Relaxed crystal structures

Ba5Ta4O15 (P63mc), relaxed in HSE06:
{"group": "P6_3mc", "cell": {"a": 5.8, "c": 24.042}, "sites": [["Ba", "2b", "1/3", "2/3", 0.55], ["Ba", "2b", "1/3", "2/3", 0.9385], ["Ba", "2b", "1/3", "2/3", 0.2553], ["Ba", "2a", 0, 0, 0.3297], ["Ba", "2a", 0, 0, 0.6532], ["Ta", "2b", "1/3", "2/3", 0.3975], ["Ta", "2a", 0, 0, 0.4986], ["Ta", "2b", "1/3", "2/3", 0.0994], ["Ta", "2b", "1/3", "2/3", 0.7037], ["O", "6c", 0.4901, -0.4901, 0.3577], ["O", "6c", 0.1642, -0.1642, 0.4567], ["O", "6c", 0.8335, -0.8335, 0.5501], ["O", "6c", 0.5032, -0.5032, 0.6437], ["O", "6c", 0.1702, -0.1702, 0.7392]]}

Ba5Ta4O15 (R-3m), relaxed in HSE06:
{"group": "R-3m", "cell": {"a": 5.807, "c": 36.663}, "sites": [["Ba", "3a", 0, 0, 0], ["Ba", "6c", 0, 0, 0.4055], ["Ba", "6c", 0, 0, 0.1939], ["Ta", "6c", 0, 0, 0.3006], ["Ta", "6c", 0, 0, 0.0995], ["O", "9e", 0.5, 0, 0], ["O", "18h", 0.8302, -0.8302, 0.0612], ["O", "18h", 0.1568, -0.1568, 0.1256]]}

Ba5Ta4O15 (C2/m), relaxed in HSE06:
{"group": "C2/m", "cell": {"a": 17.531, "b": 5.794, "c": 7.215, "beta": 105.69}, "sites": [["Ba", "2c", 0, 0, 0.5], ["Ba", "4i", 0.1888, 0, 0.2823], ["Ba", "4i", 0.5881, 0, 0.9074], ["Ta", "4i", 0.6022, 0, 0.404], ["Ta", "4i", 0.1984, 0, 0.8023], ["O", "8j", 0.0581, 0.2653, 0.236], ["O", "8j", 0.1555, 0.7497, 0.6158], ["O", "4e", 0.25, 0.25, 0], ["O", "4i", 0.1103, 0, 0.8908], ["O", "4i", 0.2996, 0, 0.6901], ["O", "2d", 0, 0.5, 0.5]]}
